Relaxed structures: amorphous Ge25Te55S20

A learned potential made each cell by melting and quenching, and DFT then relaxed it at 0 K.

A cell of the glass, with its volume free (25 Ge, 20 S and 55 Te atoms), relaxed in r2SCAN+rVV10:
100
Lattice="14.7923 0 0 0 14.7923 0 0 0 14.7923" pbc="T T T"
Te 2.28 5.199 0.025
Te 3.505 2.5 0.436
Te 7.571 1.094 0.552
Te 13.989 4.492 0.6
S 12.086 10.936 0.628
Te 14.094 7.914 0.99
Te 4.23 13.263 0.969
Ge 1.614 14.26 1.047
Te 11.336 3.576 1.318
Te 4.164 10.499 1.385
S 8.347 5.836 1.509
Ge 6.195 5.13 1.605
S 8.101 9.562 1.648
Te 8.098 13.568 2.014
Te 4.264 6.873 2.105
Ge 10.17 0.447 2.201
S 0.419 12.586 2.166
Ge 8.665 7.695 2.717
Te 14.609 1.585 2.996
Ge 4.01 2.403 2.996
S 10.91 7.841 3.041
Te 6.468 3.211 3.393
S 5.246 10.489 3.625
Te 11.781 13.226 3.726
Ge 14.346 13.884 3.747
Te 3.529 14.652 3.724
Te 12.025 3.288 4.021
Ge 5.46 8.244 4.031
S 1.794 9.372 4.016
Te 2.52 4.245 4.261
S 13.223 10.301 4.386
Te 14.014 6.296 4.647
S 7.574 7.638 4.644
S 9.615 10.737 4.923
Te 9.251 1.5 5.001
Ge 11.397 6.93 5.015
Ge 0.969 2.403 5.194
Ge 14.744 8.857 5.176
Te 6.926 14.758 5.191
Te 10.166 4.797 5.639
Ge 11.575 10.259 5.922
Ge 2.696 9.46 6.093
Te 10.968 14.385 6.11
Te 0.247 13.463 6.223
Te 4.463 7.589 6.362
Te 2.341 0.517 6.458
S 14.168 2.917 6.675
Te 3.92 11.666 6.736
S 11.55 8.237 6.83
Te 8.097 10.571 6.801
Te 4.56 3.016 6.946
Ge 14.318 5.11 7.107
S 0.747 9.197 7.223
Te 6.067 0.747 7.721
S 1.477 5.738 7.887
Te 11.995 11.761 7.97
Te 8.11 7.928 8.425
Te 12.294 5.206 8.752
Te 8.14 3.436 8.873
Ge 9.519 11.427 8.939
Ge 5.576 3.907 9.223
Ge 3.479 11.181 9.264
Te 8.536 13.858 9.311
Te 4.991 6.382 9.725
Ge 1.463 4.359 9.81
Te 11.109 0.135 9.915
S 1.537 12.181 9.89
S 2.883 9.126 9.992
Te 14.037 1.067 10.185
Te 8.963 5.741 10.161
Te 5.8 11.756 10.298
S 14.184 9.069 10.427
Te 2.221 1.625 10.62
S 10.971 8.517 10.648
Ge 8.827 9.551 10.632
Te 13.95 5.381 11.017
Ge 1.199 10.253 11
Te 5.066 2.168 11.062
Te 3.077 5.625 11.583
Ge 12.504 9.608 11.819
S 12.414 11.843 11.82
Ge 13.427 2.861 11.908
Ge 10.419 0.771 12.392
Te 3.278 14.379 12.442
Te 10.925 3.31 12.575
Te 7.889 0.25 12.667
Te 8.214 5.456 12.922
Te 6.679 8.113 12.924
Te 5.397 10.795 12.899
Te 8.715 11.603 13.329
Te 0.844 13.453 13.261
Te 1.057 7.56 13.64
Te 1.324 10.605 13.583
Ge 11.227 12.112 13.736
Te 14.757 2.221 14.013
Te 5.85 4.016 14.015
S 10.447 7.748 14.346
Ge 12.303 9.027 14.275
Ge 8.684 9.157 14.295
Te 11.799 14.546 14.434

A cell of the glass, with its volume free (25 Ge, 20 S and 55 Te atoms), relaxed in r2SCAN+rVV10:
100
Lattice="14.8613 0 0 0 14.8613 0 0 0 14.8613" pbc="T T T"
Te 5.282 4.788 0.004
Te 3.849 8.329 0.328
Ge 8.64 11.98 0.315
Te 0.747 8.091 0.512
Te 11.678 3.449 0.577
Te 5.017 11.259 0.631
Te 7.693 4.148 1.223
S 10.563 11.585 1.422
Ge 2.546 11.992 1.412
Te 10.932 7.368 1.47
S 9.529 0.429 1.648
Te 6.859 13.304 1.657
Te 2.35 4.304 1.933
Te 7.829 8.568 2.035
S 12.803 14.539 1.985
Ge 11.45 1.482 2.211
Te 2.042 14.4 2.24
Ge 10.81 13.57 2.341
Te 13.136 4.963 2.363
Te 5.159 9.006 2.722
Ge 0.531 9.279 2.78
S 13.389 10.264 2.786
Te 5.664 1.629 2.929
Te 0.115 2.999 2.924
S 2.128 10.747 3.275
Ge 12.038 8.583 3.493
Ge 7.218 4.893 3.726
Ge 3.82 0.124 4.082
Te 5.104 6.317 4.163
S 0.805 7.694 4.343
S 11.576 2.115 4.36
S 9.05 6.001 4.506
S 10.365 9.634 4.542
S 10.449 13.289 4.517
Te 7.302 2.562 4.971
Te 4.755 12.66 4.955
Te 3.229 3.838 5.092
Ge 13.62 7.673 5.221
Ge 11.553 0.144 5.481
Te 2.07 1.351 5.591
S 13.704 14.312 5.713
Te 6.976 9.496 5.868
Te 6.974 13.852 6.084
Ge 8.119 7.132 6.244
S 13.513 9.532 6.51
Te 13.707 5.463 6.562
Ge 11.306 9.699 6.584
Te 4.306 8.871 6.744
Te 1.851 12.932 7.21
Te 5.375 0.885 7.393
Te 10.126 0.613 7.614
Te 10.79 12.057 7.643
Te 10.317 3.364 7.677
Te 3.214 4.881 7.725
Te 10.298 7.55 7.782
Ge 14.381 14.013 7.829
Te 6.919 5.521 7.89
Ge 0.905 6.119 8.07
Te 1.413 8.728 8.104
S 14.657 1.258 8.636
Ge 4.883 11.457 8.643
Ge 5.765 7.751 8.897
Te 3.683 14.12 9.003
Ge 8.581 9.475 9.126
Te 12.884 12.467 9.345
Te 7.361 12.299 9.638
Te 11.705 3.744 10.039
S 0.258 5.411 10.137
S 12.909 8.471 10.072
Te 6.708 0.496 10.358
Ge 2.637 8.564 10.392
Te 6.043 3.338 10.474
Te 4.019 6.373 10.463
S 10.262 10.501 10.693
Ge 0.421 0.965 10.753
S 2.343 2.119 11.031
Te 3.921 10.697 11.056
S 0.701 13.618 11.104
Ge 14.322 7.183 11.226
Te 7.608 7.98 11.175
Ge 11.406 8.853 11.739
Te 9.994 2.47 11.792
Ge 8.261 11.141 11.885
S 1.098 8.476 12.034
Te 9.969 6.773 12.222
Te 13.523 1.87 12.417
Te 7.808 4.061 12.441
Te 9.593 13.316 13.029
Te 7.417 0.209 13.136
Ge 2.453 2.496 13.248
Te 13.054 6.044 13.19
Ge 1.592 13.688 13.204
Te 4.13 13.914 13.159
S 12.367 9.937 13.443
Te 1.8 4.839 14.067
Te 4.751 1.854 14.269
Te 7.842 9.622 14.259
Te 0.498 1.031 14.372
Te 0.781 11.535 14.392
Ge 12.974 8.19 14.773

A cell of the glass, with its volume free (25 Ge, 20 S and 55 Te atoms), relaxed in r2SCAN+rVV10:
100
Lattice="14.8399 0 0 0 14.8399 0 0 0 14.8399" pbc="T T T"
S 8.428 13.15 0.132
Te 0.134 1.528 0.221
Te 14.628 5.313 0.17
Ge 6.112 10.149 0.301
Te 9.938 1.659 0.485
Ge 4.779 14.444 0.713
Te 10.569 6.063 1.126
S 10.014 10.082 1.075
S 14.647 11.158 1.208
Te 12.183 13.733 1.242
Ge 0.936 9.252 1.433
Te 3.951 5.228 1.639
Te 6.674 7.654 1.621
Te 2.543 13.67 1.811
S 3.102 9.525 2.058
Ge 7.493 12.989 2.146
S 6.329 0.029 2.34
S 6.047 11.313 2.303
Ge 10.701 11.815 2.305
S 14.66 7.722 2.618
Te 12.191 4.41 2.91
Te 2.436 3.443 3.048
Ge 4.306 7.443 3.226
Ge 13.956 11.547 3.305
Te 7.993 3.607 3.577
S 11.994 10.484 3.609
S 9.139 12.75 3.657
Te 13.543 14.07 3.664
Ge 7.444 8.034 4.112
Te 3.466 13.083 4.34
Ge 10.117 4.95 4.406
Te 9.959 7.56 4.405
Ge 0.135 8.494 4.688
S 0.555 10.692 4.79
Te 4.298 2.35 4.938
Te 13.848 2.514 4.987
S 10.37 1.057 5.124
Te 6.575 10.235 5.405
Ge 8.312 1.927 5.576
Te 0.827 4.967 5.578
Te 6.152 6.206 5.556
Te 2.537 0.397 5.744
S 13.124 7.793 5.735
Te 6.761 14.692 5.733
Te 2.22 7.506 5.802
Ge 11.779 2.146 6.458
Te 11.755 11.225 6.679
Te 10.713 4.497 6.971
Ge 6.215 8.34 7.136
Te 3.87 4.2 7.524
Te 8.713 13.685 7.464
Ge 13.053 9.117 7.551
S 14.713 13.837 7.661
Te 4.91 11.805 7.766
Te 8.162 3.098 7.934
Te 14.456 5.056 8.123
Te 8.538 8.412 8.349
Te 0.799 9.45 8.33
S 11.936 1.418 8.591
Te 4.28 9.202 8.722
Ge 5.496 2.492 8.842
Ge 12.9 14.232 8.936
Te 11.219 12.254 9.179
S 1.644 1.925 9.282
Ge 1.11 6.789 9.296
Te 11.838 7.863 9.499
Ge 0.918 14.681 9.501
Te 3.651 6.194 9.6
Te 8.466 6.093 9.795
Te 7.571 14.264 9.883
Ge 3.618 1.073 10.12
Te 6.449 11.758 10.096
S 2.81 13.705 10.111
Te 14.784 10.667 10.67
S 14.004 14.454 10.887
Te 13.778 3.494 11.116
Te 5.705 3.849 11.139
Ge 13.63 8.415 11.311
S 0.492 6.946 11.425
Te 8.064 2.471 11.764
Te 6.264 8.5 12.127
Te 9.302 11.073 12.099
Te 11.356 4.198 12.256
Te 8.573 7.036 12.414
Ge 3.29 1.676 12.598
S 2.341 3.725 12.625
Te 11.023 0.893 12.882
Te 11.287 12.916 12.859
Te 3.111 11.389 13.006
Ge 0.239 3.417 13.325
Te 4.344 7.059 13.42
Te 1.539 14.657 13.445
Te 12.351 8.519 13.54
Te 5.418 12.753 13.521
Ge 12.308 5.931 14.045
Te 8.678 3.908 14.181
S 1.319 8.579 14.231
Te 5.054 1.928 14.48
Ge 3.538 9.32 14.572
Ge 8.427 10.926 14.555

A cell of the glass, with its volume free (25 Ge, 20 S and 55 Te atoms), relaxed in r2SCAN+rVV10:
100
Lattice="14.9239 0 0 0 14.9239 0 0 0 14.9239" pbc="T T T"
Ge 14.568 7.653 0.025
Ge 2.588 5.151 0.204
Te 11.885 10.592 0.162
Ge 1.684 0.168 0.341
Ge 13.167 2.537 0.339
Te 3.257 12.227 0.312
S 4.534 6.538 0.53
Te 8.299 5.622 0.85
S 9.052 14.006 0.775
Ge 2.284 9.687 1.095
S 14.791 13.871 1.141
Te 6.345 1.605 1.166
Te 12.233 8.106 1.222
Ge 10.696 0.479 1.406
Ge 5.443 11.535 1.482
S 10.007 2.573 1.849
Te 1.153 6.756 1.901
S 2.789 3.525 1.982
S 13.589 2.7 2.53
Ge 4.847 3.18 2.593
S 5.951 13.36 2.722
Te 4.887 9.296 2.797
Ge 8.165 13.577 2.815
Te 6.178 5.484 2.914
Ge 0.722 13.003 3.014
Te 0.566 10.447 3.099
S 11.764 14.427 3.108
Ge 11.551 3.162 3.326
S 11.552 5.379 3.448
S 2.648 14.121 3.531
Te 8.815 8.126 3.551
S 9.116 11.815 3.799
S 8.329 0.463 4.116
Te 3.112 6.045 4.707
Ge 9.727 5.97 4.706
Ge 10.455 0.226 4.756
Te 7.792 4.208 4.866
S 14.52 13.7 4.878
Te 4.826 2.162 5.033
Te 14.4 6.801 5.106
Te 5.587 10.324 5.248
Ge 1.446 14.889 5.266
S 11.176 2.274 5.364
Te 0.652 2.429 5.432
Ge 7.644 8.78 5.821
Ge 2.875 3.73 5.888
Te 12.342 8.382 5.956
Ge 8.895 12.353 5.988
Te 1.763 7.671 6.492
S 10.536 13.828 6.548
Te 6.495 13.114 6.725
Te 2.303 11.52 6.931
Te 10.641 6.532 7.132
Te 9.445 10.131 7.225
Te 6.658 6.848 7.305
Te 14.759 10.348 7.539
Te 2.364 14.201 7.629
Te 7.352 1.802 7.786
Te 12.918 3.933 7.815
Te 13.878 1.411 8.312
Te 2.747 4.682 8.34
Te 4.934 8.81 8.39
Ge 7.289 14.374 8.88
Te 14.454 5.638 9.36
Te 3.449 2.24 9.529
Te 6.586 3.408 9.842
Te 9.02 4.77 9.945
Te 3.037 11.09 9.903
Te 11.833 0.407 10.014
Te 13.237 12.948 10.128
Te 9.289 13.182 10.102
Te 11.906 6.679 10.256
Te 0.414 9.915 10.346
Te 5.077 14.187 10.329
Te 12.05 9.436 10.427
Te 7.676 10.937 10.488
Ge 5.103 8.289 10.985
Te 3.395 6.406 11.605
S 12.046 3.324 11.959
Te 2.619 2.777 12.089
Ge 0.096 1.776 12.159
Ge 9.902 3.975 12.214
Te 7.191 7.557 12.399
Te 4.1 10.249 12.524
Te 1.288 14.246 12.552
Te 10.529 10.208 12.747
Ge 6.423 11.609 12.681
Te 13.79 12.899 12.792
Te 6.078 14.173 12.855
Te 14.582 5.945 13.003
S 5.695 3.928 13.134
S 8.856 2.342 13.356
Ge 5.275 6.106 13.391
Ge 12.595 4.501 13.806
Te 10.439 6.064 13.761
Te 0.529 9.834 13.875
S 12.07 0.67 14.599
S 0.367 2.304 14.551
Ge 7.341 3.465 14.575
Te 7.432 10.732 14.912

A cell of the glass, with its volume free (25 Ge, 20 S and 55 Te atoms), relaxed in r2SCAN+rVV10:
100
Lattice="14.8662 0 0 0 14.8662 0 0 0 14.8662" pbc="T T T"
Te 3.738 1.819 0.007
Te 12.903 1.285 0.191
S 9.408 6.507 0.256
Te 0.54 14.548 0.278
Te 3.121 12.849 0.717
Ge 7.326 5.865 0.756
Ge 3.65 6.308 0.88
Te 5.716 7.871 1.025
Ge 13.712 12.559 1.022
Te 0.462 4.225 1.336
Te 6.575 1.181 1.73
Te 11.533 13.797 1.671
Ge 9.456 3.354 1.97
Ge 2.471 2.509 2.238
S 2.954 9.552 2.268
S 7.776 4.762 2.64
Te 14.102 7.813 2.644
Te 10.122 9.061 2.75
Ge 2.3 11.649 2.829
Te 11.452 4.792 2.898
S 8.445 12.479 2.929
Te 1.066 0.415 3.046
Ge 10.583 11.659 3.084
Te 8.971 1.138 3.222
Te 13.562 2.959 3.222
Te 14.596 11.622 3.252
Te 2.872 5.975 3.489
Ge 1.584 8.351 3.531
Te 4.488 2.595 4.029
Te 5.242 13.657 4.364
Te 5.11 7.255 4.637
Ge 7.349 12.242 4.854
Te 13.839 6.337 4.958
S 11.617 12.055 5.07
Te 10.452 7.954 5.297
Te 3.278 11.956 5.298
S 6.993 10.119 5.491
Te 2.75 1.362 5.803
Te 13.075 0.497 5.956
Te 10.516 2.925 6.062
Te 1.563 9.167 6.071
Te 8.244 4.569 6.263
Te 13.657 8.761 6.403
Ge 8.938 9.661 6.541
S 8.438 13.363 6.453
Te 0.309 13.656 6.491
Te 1.458 3.695 6.727
Ge 10.09 11.864 6.671
Te 5.132 5.616 6.815
Ge 14.046 2.419 7.434
S 5.723 1.972 7.601
Te 12.374 4.408 7.606
Ge 7.624 2.995 8.221
Ge 3.069 6.741 8.228
Te 13.919 11.691 8.231
S 4.805 13.549 8.355
Te 9.462 1.223 8.493
Te 11.474 12.746 8.754
Te 10.478 7.055 8.94
Te 8.308 8.774 8.891
Ge 5.577 0.573 9.331
S 14.747 1.429 9.31
Te 2.577 4.197 9.403
S 2.719 11.137 9.645
S 4.536 7.888 9.665
Ge 4.516 12.366 10.214
Te 7.094 4.42 10.32
S 6.385 11.127 10.411
Te 7.834 0.087 10.545
S 13.615 4.948 10.685
Ge 3.17 9.248 10.77
Te 3.665 1.31 10.941
Ge 13.844 2.735 10.87
Te 9.659 5.148 10.858
Te 11.802 9.938 10.933
Te 0.813 8.248 11.103
S 11.809 1.962 11.332
Te 14.365 13.628 11.81
Te 3.876 5.372 11.996
Te 7.338 7.776 12.049
Te 4.375 13.871 12.346
Ge 6.148 10.082 12.391
S 0.418 2.684 12.58
Ge 12.57 11.856 12.559
Ge 12.414 0.289 12.689
Ge 1.619 6.397 12.739
Te 10.488 13.441 12.721
Ge 14.562 4.839 12.771
S 3.966 9.775 12.805
Te 11.889 7.928 12.857
Ge 9.383 8.14 13.586
Te 7.699 0.86 14.083
S 6.587 4.379 14.113
Te 9.677 2.852 14.25
Ge 4.359 4.315 14.37
S 13.389 10.871 14.437
Te 9.466 10.561 14.568
Te 6.814 11.362 14.572
Te 12.877 5.184 14.702
S 1.916 7.344 14.772

A cell of the glass, with its volume free (25 Ge, 20 S and 55 Te atoms), relaxed in r2SCAN+rVV10:
100
Lattice="14.9038 0 0 0 14.9038 0 0 0 14.9038" pbc="T T T"
Ge 6.329 13.344 0.022
S 10.856 8.689 0.206
Te 13.59 11.638 0.171
S 9.5 12.043 0.428
Te 3.309 3.051 0.523
Te 1.847 9.845 0.64
S 0.767 0.049 0.772
Te 12.171 1.077 0.985
Te 6.106 5.773 1.099
Ge 14.9 7.989 1.133
Ge 3.904 0.743 1.537
Te 8.779 5.717 1.714
Te 4.288 9.2 1.784
S 0.85 6.221 2.232
Ge 14.104 4.663 2.284
Ge 14.322 0.806 2.429
S 5.995 0.925 2.37
Te 13.109 9.138 2.683
S 5.167 12.408 2.877
Te 10.667 1.989 3.047
Te 11.747 5.095 3.106
Te 7.426 9.28 3.376
S 2.969 0.251 3.525
Te 10.84 12.029 3.482
Te 1.256 12.496 3.51
Te 9.282 14.315 3.609
Te 0.348 2.865 3.716
Ge 5.103 14.426 3.973
Te 4.764 3.981 4.062
Te 0.208 10.056 4.338
Ge 5.941 11.116 4.515
Te 14.208 14.151 4.507
S 8.131 2.287 5.037
S 8.118 5.877 5.034
Te 4.178 6.539 5.066
Ge 6.587 7.52 5.119
Ge 6.851 4.057 5.573
Te 10.542 8.448 5.559
Te 3.965 10.003 5.843
Te 14.375 6.889 5.894
Ge 10.61 11.274 6.084
Te 7.406 12.547 6.152
Ge 5.833 14.79 6.413
Te 10.632 14.753 6.584
Te 11.268 4.192 6.732
Ge 9.572 2.216 6.775
Te 13.175 11.678 6.859
S 6.754 8.554 7.145
S 4.071 13.297 7.187
Te 0.363 4.674 7.251
Te 12.59 7.978 7.645
Ge 8.917 8.251 7.603
Ge 5.395 11.316 7.849
Te 6.11 3.98 8.043
Te 2.784 1.852 8.102
Te 1.196 10.197 8.363
Te 2.55 5.816 8.5
Te 14.767 1.207 8.586
Ge 8.115 2.495 8.776
S 9.096 6.43 8.901
Ge 3.082 14.351 8.942
Te 0.66 13.398 8.957
Te 11.88 0.227 9.189
S 9.509 9.749 9.191
Te 7.355 0.056 9.342
Te 12.061 12.309 9.301
Te 11.807 3.628 9.396
Te 3.587 9.85 9.791
Te 14.46 8.752 10.083
Ge 1.261 6.795 10.509
Ge 9.618 7.915 10.484
Te 4.243 2.952 10.841
Te 9.325 3.658 10.774
Te 5.212 6.772 10.849
S 4.07 13.923 10.919
Ge 5.561 0.703 11.1
S 14.848 5.228 11.41
S 11.55 7.434 11.522
Te 0.896 1.471 11.875
Ge 2.994 7.429 12.149
S 8.367 8.086 12.328
S 10.662 11.244 12.265
Te 13.48 0.088 12.419
Te 6.039 4.615 12.35
Te 2.715 10.016 12.534
Te 14.438 12.402 12.589
Te 9.391 0.098 12.67
Te 6.538 11.723 12.718
Ge 8.953 12.425 13.174
Ge 10.249 7.418 13.371
Te 6.896 0.874 13.455
Ge 0.424 5.662 13.549
S 2.599 6.103 13.932
S 13.981 7.385 14.077
Te 10.059 5.009 14.257
Ge 11.158 10.833 14.42
Ge 1.196 1.894 14.455
Te 3.723 13.776 14.645
Te 14.008 3.643 14.651
Te 5.795 8.193 14.652
